Relaxed crystal structures

Pr3UO7 (Cmcm), relaxed in HSE06:
{"group": "Cmcm", "cell": {"a": 7.824, "b": 11.142, "c": 7.966}, "sites": [["Pr", "4a", 0, 0, 0], ["Pr", "8g", 0.2327, 0.2653, 0.25], ["U", "4b", 0, 0.5, 0], ["O", "4c", 0, 0.1334, 0.25], ["O", "4c", 0, 0.4174, 0.25], ["O", "4c", 0, 0.8689, 0.25], ["O", "16h", 0.2022, 0.3772, 0.5286]]}

Nd3MoO7 (P212121), relaxed in HSE06:
{"group": "P2_12_12_1", "cell": {"a": 7.587, "b": 7.644, "c": 10.816}, "sites": [["Nd", "4a", 0.0048, 0.0403, 0.2833], ["Nd", "4a", 0.0038, 0.5536, 0.7702], ["Nd", "4a", 0.2369, 0.2079, 0.004], ["Mo", "4a", 0.2504, 0.2537, 0.4997], ["O", "4a", 0.0003, 0.2858, 0.8673], ["O", "4a", 0.0053, 0.6716, 0.9931], ["O", "4a", 0.014, 0.7558, 0.3669], ["O", "4a", 0.1972, 0.3757, 0.3591], ["O", "4a", 0.2176, 0.4353, 0.6236], ["O", "4a", 0.2156, 0.9288, 0.1211], ["O", "4a", 0.2124, 0.9605, 0.8772]]}
